Relaxed structures: P6/mmm CoSn(0001) on Pm-3m LuMg(111)

1 cell of CoSn(0001) on 1 of LuMg(111), with [2-1-10] along [10-1]; the film is strained by +0.3% and +0.3% in the plane and −0.1% along its normal. The learned potential PET-MAD placed the film on the substrate, for up to three pairs of terminations. DFT then relaxed up to 6 Å on each side of the interface, with the rest of the substrate held and the rest of the film rigid, and the same atoms of each slab alone.

The interface (9 Co, 6 Lu, 6 Mg and 9 Sn atoms), relaxed in r2SCAN+rVV10:
30
Lattice="5.2462 0 0 -2.6231 4.5434 0 0 0 38.4" pbc="T T F"
Mg 0.003 3.028 7.394
Lu 2.625 1.51 8.512
Mg 2.625 4.538 9.168
Lu 0 3.03 10.393
Mg 2.626 1.513 11.578
Lu 0 0 12.525
Mg 0 3.029 13.596
Lu 2.619 1.517 14.835
Mg 0 0.001 15.606
Lu 0.006 3.026 16.741
Mg 2.628 1.512 18.185
Lu -2.611 4.536 18.652
Sn 0.005 3.026 20.141
Co 1.397 0.8 20.596
Co 3.861 0.8 20.594
Co 2.629 2.932 20.596
Sn -2.618 4.54 22.584
Sn 2.63 1.51 22.722
Co 1.294 0.742 24.727
Co 3.962 0.74 24.728
Sn 0.005 3.026 24.693
Co 2.628 3.051 24.727
Sn 2.628 1.512 26.816
Sn -2.617 4.539 26.815
Co 3.937 0.748 28.893
Co 1.312 0.758 28.894
Sn 0.004 3.024 28.929
Co 2.632 3.027 28.894
Sn 2.627 1.512 31.025
Sn -2.618 4.541 31.029

The strained slab of P6/mmm CoSn(0001) alone (9 Co and 9 Sn atoms), relaxed in r2SCAN+rVV10:
18
Lattice="5.2462 0 0 -2.6231 4.5434 0 0 0 24" pbc="T T F"
Sn 0.001 3.032 6.604
Co 1.312 0.759 6.942
Co 3.942 0.755 6.936
Co 2.625 3.024 6.942
Sn 2.628 1.51 8.949
Sn -2.619 4.54 8.95
Co 1.316 0.755 11.035
Co 3.938 0.753 11.035
Sn 0.004 3.026 11.014
Co 2.628 3.025 11.035
Sn 2.628 1.512 13.12
Sn -2.618 4.539 13.119
Co 3.937 0.748 15.197
Co 1.312 0.759 15.198
Sn 0.004 3.025 15.233
Co 2.632 3.027 15.199
Sn 2.626 1.513 17.329
Sn -2.619 4.541 17.333

The interface (9 Co, 6 Lu, 6 Mg and 9 Sn atoms), relaxed in r2SCAN+rVV10:
30
Lattice="5.2462 0 0 -2.6231 4.5434 0 0 0 38.4" pbc="T T F"
Mg 0.003 3.028 6.935
Lu 2.625 1.51 8.053
Mg 2.625 4.538 8.709
Lu 0 3.03 9.935
Mg 2.626 1.513 11.12
Lu 0 0 12.066
Mg 0 3.029 13.137
Lu 2.625 1.513 14.238
Mg -2.615 4.538 15.418
Lu 0.009 3.023 16.248
Mg 2.622 1.513 17.403
Lu 5.241 0 19.077
Sn -0.005 3.029 19.173
Sn 2.612 1.517 21.149
Co -0.011 1.53 21.269
Co -1.309 3.78 21.265
Co 1.29 3.783 21.269
Sn 5.238 0.001 23.326
Sn -0.01 3.031 23.371
Co -0.007 1.516 25.437
Sn 2.614 1.517 25.436
Co -1.32 3.787 25.436
Co 1.3 3.79 25.436
Sn -0.008 3.031 27.471
Sn 5.238 0.003 27.564
Co -0.009 1.592 29.572
Co -1.253 3.75 29.572
Co 1.234 3.751 29.572
Sn 2.615 1.518 29.782
Sn 5.238 0 31.555

The strained slab of P6/mmm CoSn(0001) alone (9 Co and 9 Sn atoms), relaxed in r2SCAN+rVV10:
18
Lattice="5.2462 0 0 -2.6231 4.5434 0 0 0 25.6" pbc="T T F"
Sn -0.012 3.031 6.696
Sn 2.611 1.517 8.437
Co -0.013 1.425 8.666
Co -1.406 3.836 8.661
Co 1.378 3.835 8.666
Sn -0.014 3.032 10.671
Sn 5.234 0.002 10.768
Co -0.011 1.517 12.801
Sn 2.61 1.519 12.801
Co -1.324 3.789 12.801
Co 1.296 3.791 12.801
Sn -0.013 3.032 14.835
Sn 5.234 0.004 14.929
Co -0.013 1.593 16.937
Co -1.257 3.752 16.936
Co 1.23 3.753 16.936
Sn 2.61 1.52 17.146
Sn 5.234 0.001 18.919

The interface (9 Co, 6 Lu, 6 Mg and 9 Sn atoms), relaxed in r2SCAN+rVV10:
30
Lattice="5.2462 0 0 -2.6231 4.5434 0 0 0 38.4" pbc="T T F"
Lu 0.001 0.002 7.36
Mg 0.002 3.03 8.383
Lu 2.627 1.516 9.324
Mg 0.003 0 10.463
Lu -0.002 3.029 11.548
Mg 2.623 1.514 12.571
Lu 0 0 13.642
Mg 0.007 3.024 14.863
Lu 2.637 1.504 15.621
Mg 2.624 4.538 16.876
Lu -0.01 3.026 18.468
Mg 2.611 1.512 18.667
Sn 2.614 4.536 20.289
Co -1.311 2.271 20.692
Co 1.29 2.271 20.694
Co -0.01 4.526 20.692
Sn 2.611 1.509 22.749
Sn -0.009 3.022 22.745
Co 1.297 2.267 24.815
Co 3.925 2.268 24.813
Co -0.011 4.535 24.813
Sn 2.611 4.538 24.795
Sn 2.612 1.508 26.899
Sn -0.012 3.024 26.9
Co 1.297 2.26 28.977
Co 3.919 2.271 28.978
Co -0.008 4.54 28.979
Sn 2.61 4.537 29.014
Sn 2.611 1.51 31.113
Sn -0.013 3.025 31.109
